Relaxed structures: P63mc ZnO(0001)B on P-3m1 SnS2(0001)

4 cells of ZnO(0001)B on 3 of SnS2(0001), with [2-1-10] along [1-100]; the film is strained by −1.8% and −1.8% in the plane and +1.8% along its normal. The learned potential PET-MAD placed the film on the substrate, for up to three pairs of terminations. DFT then relaxed up to 6 Å on each side of the interface, with the rest of the substrate held and the rest of the film rigid, and the same atoms of each slab alone.

The interface (36 O, 24 S, 12 Sn and 36 Zn atoms), relaxed in r2SCAN+rVV10:
108
Lattice="0 6.3461 0 -5.4959 -3.1731 0 0 0 60.48" pbc="T T F"
S -3.662 -2.113 7.499
S -5.494 1.06 7.499
S -1.83 1.06 7.499
Sn -5.494 -3.17 8.963
Sn -3.662 0.003 8.963
Sn -1.83 3.176 8.963
S -1.832 -1.055 10.426
S -3.664 2.118 10.426
S 0 2.118 10.426
S -3.664 -2.115 13.423
S -1.832 1.058 13.423
S 0 4.231 13.423
Sn -3.664 0 14.887
Sn 0 0 14.887
Sn -1.832 3.173 14.887
S -1.832 -1.058 16.351
S -3.664 2.115 16.351
S 0 2.115 16.351
S -3.664 -2.115 19.351
S -1.832 1.058 19.351
S 0 4.231 19.351
Sn -3.664 0 20.815
Sn 0 0 20.815
Sn -1.832 3.173 20.815
S -1.832 -1.058 22.279
S -3.664 2.115 22.279
S 0 2.115 22.279
S -3.625 0.025 25.331
S -0.02 0.02 25.327
S -1.817 3.148 25.328
Sn -5.432 -1.022 26.781
Sn -3.709 2.16 26.781
Sn -1.827 5.232 26.783
S -1.827 1.07 28.199
S -3.659 -2.106 28.289
S -5.489 1.067 28.283
Zn -1.809 1.107 30.463
O -0.951 -0.376 31.476
O -3.523 1.111 31.476
O -0.95 2.594 31.472
O -3.641 -2.063 31.578
Zn -5.472 1.11 31.848
Zn -5.378 -2.064 32.282
Zn -2.773 -0.557 32.282
Zn -2.769 2.779 32.281
O -5.473 1.11 33.964
O -5.478 -2.063 34.222
O -2.722 -0.471 34.223
O -2.721 2.692 34.221
Zn -3.694 1.111 34.809
Zn -0.866 2.743 34.81
Zn -0.866 5.823 34.809
Zn -3.641 -2.062 34.853
O -3.64 -2.061 36.787
O -0.892 -0.475 36.787
O -3.64 1.112 36.787
O -0.892 2.698 36.787
Zn -5.473 -2.061 37.469
Zn -2.725 -0.474 37.469
Zn -5.473 1.112 37.469
Zn -2.725 2.699 37.469
O -5.472 -2.061 39.434
O -2.724 -0.475 39.434
O -5.472 1.112 39.434
O -2.724 2.699 39.434
Zn -3.64 -2.061 40.117
Zn -0.892 -0.474 40.117
Zn -3.64 1.112 40.117
Zn -0.892 2.699 40.117
O -3.64 -2.061 42.081
O -0.892 -0.475 42.081
O -3.64 1.112 42.081
O -0.892 2.698 42.081
Zn -5.473 -2.061 42.764
Zn -2.725 -0.474 42.764
Zn -5.473 1.112 42.764
Zn -2.725 2.699 42.764
O -5.472 -2.061 44.728
O -2.724 -0.475 44.728
O -5.472 1.112 44.728
O -2.724 2.699 44.728
Zn -3.64 -2.061 45.411
Zn -0.892 -0.474 45.411
Zn -3.64 1.112 45.411
Zn -0.892 2.699 45.411
O -3.64 -2.061 47.375
O -0.892 -0.475 47.375
O -3.64 1.112 47.375
O -0.892 2.698 47.375
Zn -5.473 -2.061 48.058
Zn -2.725 -0.474 48.058
Zn -5.473 1.112 48.058
Zn -2.725 2.699 48.058
O -5.468 -2.044 50.025
O -2.736 -0.476 50.024
O -5.462 1.105 50.024
O -2.724 2.702 49.983
Zn -0.89 -0.471 50.617
Zn -3.612 1.152 50.743
Zn -0.938 2.705 50.747
Zn -3.619 4.245 50.748
O -3.633 -2.088 52.686
O -0.888 -0.466 52.685
O -3.606 1.144 52.682
O -0.926 2.722 52.686
Zn -5.461 -2.004 52.985
Zn -2.765 -0.481 52.982
Zn -5.432 1.087 52.984

The strained slab of P63mc ZnO(0001)B alone (36 O and 36 Zn atoms), relaxed in r2SCAN+rVV10:
72
Lattice="0 6.3461 0 -5.4959 -3.1731 0 0 0 35.84" pbc="T T F"
Zn -1.808 1.114 6.698
O -0.945 -0.381 7.582
O -3.534 1.114 7.582
O -0.945 2.609 7.581
O -3.64 -2.059 7.669
Zn -5.472 1.114 7.994
Zn -5.356 -2.059 8.416
Zn -2.782 -0.572 8.417
Zn -2.782 2.801 8.417
O -5.472 1.114 10.087
O -5.478 -2.059 10.347
O -2.72 -0.466 10.347
O -2.72 2.695 10.347
Zn -3.692 1.114 10.946
Zn -0.865 2.746 10.946
Zn -0.865 5.828 10.946
Zn -3.64 -2.059 10.991
O -3.638 -2.059 12.918
O -0.89 -0.472 12.918
O -3.638 1.114 12.918
O -0.89 2.701 12.918
Zn -5.471 -2.059 13.601
Zn -2.723 -0.472 13.601
Zn -5.471 1.114 13.601
Zn -2.723 2.701 13.601
O -5.47 -2.059 15.565
O -2.722 -0.472 15.565
O -5.47 1.114 15.565
O -2.722 2.701 15.565
Zn -3.638 -2.059 16.248
Zn -0.89 -0.472 16.248
Zn -3.638 1.114 16.248
Zn -0.89 2.701 16.248
O -3.638 -2.059 18.213
O -0.89 -0.472 18.213
O -3.638 1.114 18.213
O -0.89 2.701 18.213
Zn -5.471 -2.059 18.895
Zn -2.723 -0.472 18.895
Zn -5.471 1.114 18.895
Zn -2.723 2.701 18.895
O -5.47 -2.059 20.859
O -2.722 -0.472 20.859
O -5.47 1.114 20.859
O -2.722 2.701 20.859
Zn -3.638 -2.059 21.542
Zn -0.89 -0.472 21.542
Zn -3.638 1.114 21.542
Zn -0.89 2.701 21.542
O -3.638 -2.059 23.507
O -0.89 -0.472 23.507
O -3.638 1.114 23.507
O -0.89 2.701 23.507
Zn -5.471 -2.059 24.189
Zn -2.723 -0.472 24.189
Zn -5.471 1.114 24.189
Zn -2.723 2.701 24.189
O -2.721 2.704 26.115
O -5.466 -2.042 26.156
O -2.733 -0.473 26.155
O -5.46 1.107 26.156
Zn -0.888 -0.469 26.748
Zn -3.61 1.154 26.875
Zn -0.936 2.707 26.879
Zn -3.617 4.247 26.88
O -3.631 -2.086 28.817
O -0.886 -0.464 28.816
O -3.604 1.146 28.814
O -0.924 2.724 28.818
Zn -5.459 -2.002 29.117
Zn -2.763 -0.479 29.114
Zn -5.429 1.089 29.116

The interface (36 O, 24 S, 12 Sn and 36 Zn atoms), relaxed in r2SCAN+rVV10:
108
Lattice="0 6.3461 0 -5.4959 -3.1731 0 0 0 60.48" pbc="T T F"
S -3.662 -2.113 7.133
S -5.494 1.06 7.133
S -1.83 1.06 7.133
Sn -5.494 -3.17 8.598
Sn -3.662 0.003 8.598
Sn -1.83 3.176 8.598
S -1.832 -1.055 10.061
S -3.664 2.118 10.061
S 0 2.118 10.061
S -3.664 -2.115 13.058
S -1.832 1.058 13.058
S 0 4.231 13.058
Sn -3.664 0 14.522
Sn 0 0 14.522
Sn -1.832 3.173 14.522
S -1.832 -1.058 15.985
S -3.664 2.115 15.985
S 0 2.115 15.985
S -3.664 -2.115 18.986
S -1.832 1.058 18.986
S 0 4.231 18.986
Sn -3.664 0 20.45
Sn 0 0 20.45
Sn -1.832 3.173 20.45
S -1.832 -1.058 21.913
S -3.664 2.115 21.913
S 0 2.115 21.913
S -5.452 -3.071 24.975
S -3.645 0.067 24.974
S -1.831 3.28 24.975
Sn -5.482 -0.961 26.437
Sn -1.804 -0.959 26.436
Sn -3.641 2.2 26.437
S -5.474 1.154 27.868
S -1.811 1.152 27.861
S -3.642 -2.02 27.964
O -0.923 -0.364 30.394
O -3.599 1.211 30.394
O -0.901 2.74 30.394
Zn -4.657 -0.193 30.975
Zn -1.807 1.194 30.999
Zn -4.672 2.604 30.972
Zn -1.591 4.357 30.975
O -4.544 -0.392 32.922
O -4.549 2.811 32.918
O -1.824 4.375 32.922
O -1.807 1.205 33.008
Zn -3.639 -1.966 33.63
Zn -0.895 -0.379 33.62
Zn -3.635 1.211 33.62
Zn -0.891 2.787 33.621
O -3.639 -1.965 35.584
O -0.891 -0.378 35.584
O -3.639 1.208 35.584
O -0.891 2.795 35.584
Zn -4.554 -0.378 36.267
Zn -1.806 1.208 36.267
Zn -4.554 2.795 36.267
Zn -1.806 4.381 36.267
O -4.555 -0.379 38.231
O -1.807 1.208 38.231
O -4.555 2.795 38.231
O -1.807 4.381 38.231
Zn -3.639 -1.965 38.914
Zn -0.891 -0.378 38.914
Zn -3.639 1.208 38.914
Zn -0.891 2.795 38.914
O -3.639 -1.965 40.878
O -0.891 -0.378 40.878
O -3.639 1.208 40.878
O -0.891 2.795 40.878
Zn -4.554 -0.378 41.561
Zn -1.806 1.208 41.561
Zn -4.554 2.795 41.561
Zn -1.806 4.381 41.561
O -4.555 -0.379 43.525
O -1.807 1.208 43.525
O -4.555 2.795 43.525
O -1.807 4.381 43.525
Zn -3.639 -1.965 44.208
Zn -0.891 -0.378 44.208
Zn -3.639 1.208 44.208
Zn -0.891 2.795 44.208
O -3.639 -1.965 46.172
O -0.891 -0.378 46.172
O -3.639 1.208 46.172
O -0.891 2.795 46.172
Zn -4.554 -0.378 46.855
Zn -1.806 1.208 46.855
Zn -4.554 2.795 46.855
Zn -1.806 4.381 46.855
O -4.621 -0.375 48.826
O -1.773 1.27 48.826
O -4.554 2.798 48.788
O -1.773 4.326 48.825
Zn -3.623 -1.936 49.407
Zn -0.922 -0.376 49.405
Zn -3.623 1.184 49.407
Zn -0.89 2.797 49.746
O -3.642 -1.967 51.348
O -0.883 -0.374 51.348
O -3.641 1.22 51.349
Zn -4.555 2.8 51.639
O -0.889 2.8 51.841
Zn -4.386 -0.374 52.304
Zn -1.89 1.067 52.302
Zn -1.89 4.532 52.305
O -2.724 -0.374 53.35

The strained slab of P63mc ZnO(0001)B alone (36 O and 36 Zn atoms), relaxed in r2SCAN+rVV10:
72
Lattice="0 6.3461 0 -5.4959 -3.1731 0 0 0 36" pbc="T T F"
O -0.907 -0.337 6.51
O -3.605 1.224 6.514
O -0.901 2.784 6.509
Zn -4.674 -0.15 7.135
Zn -1.803 1.225 7.074
Zn -4.678 2.596 7.126
Zn -1.559 4.395 7.134
O -4.545 -0.375 9.073
O -1.803 1.224 9.115
O -4.547 2.82 9.068
O -1.817 4.396 9.073
Zn -3.638 -1.953 9.77
Zn -0.897 -0.35 9.762
Zn -3.62 1.223 9.761
Zn -0.896 2.795 9.763
O -3.635 -1.95 11.725
O -0.887 -0.363 11.725
O -3.635 1.223 11.725
O -0.887 2.81 11.725
Zn -4.551 -0.363 12.407
Zn -1.803 1.223 12.407
Zn -4.551 2.81 12.407
Zn -1.803 4.396 12.407
O -4.552 -0.364 14.372
O -1.804 1.223 14.372
O -4.552 2.81 14.372
O -1.804 4.396 14.372
Zn -3.636 -1.95 15.054
Zn -0.888 -0.363 15.054
Zn -3.636 1.223 15.054
Zn -0.888 2.81 15.054
O -3.635 -1.95 17.019
O -0.887 -0.363 17.019
O -3.635 1.223 17.019
O -0.887 2.81 17.019
Zn -4.551 -0.363 17.702
Zn -1.803 1.223 17.702
Zn -4.551 2.81 17.702
Zn -1.803 4.396 17.702
O -4.552 -0.364 19.666
O -1.804 1.223 19.666
O -4.552 2.81 19.666
O -1.804 4.396 19.666
Zn -3.636 -1.95 20.349
Zn -0.888 -0.363 20.349
Zn -3.636 1.223 20.349
Zn -0.888 2.81 20.349
O -3.635 -1.95 22.313
O -0.887 -0.363 22.313
O -3.635 1.223 22.313
O -0.887 2.81 22.313
Zn -4.551 -0.363 22.996
Zn -1.803 1.223 22.996
Zn -4.551 2.81 22.996
Zn -1.803 4.396 22.996
O -4.551 2.813 24.929
O -4.617 -0.36 24.967
O -1.769 1.285 24.967
O -1.769 4.341 24.966
Zn -3.619 -1.921 25.547
Zn -0.919 -0.361 25.546
Zn -3.62 1.199 25.548
Zn -0.887 2.812 25.887
O -3.638 -1.952 27.489
O -0.88 -0.359 27.489
O -3.637 1.235 27.49
Zn -4.551 2.815 27.779
O -0.886 2.815 27.982
Zn -4.383 -0.359 28.445
Zn -1.886 1.082 28.443
Zn -1.887 4.547 28.445
O -2.72 -0.359 29.491
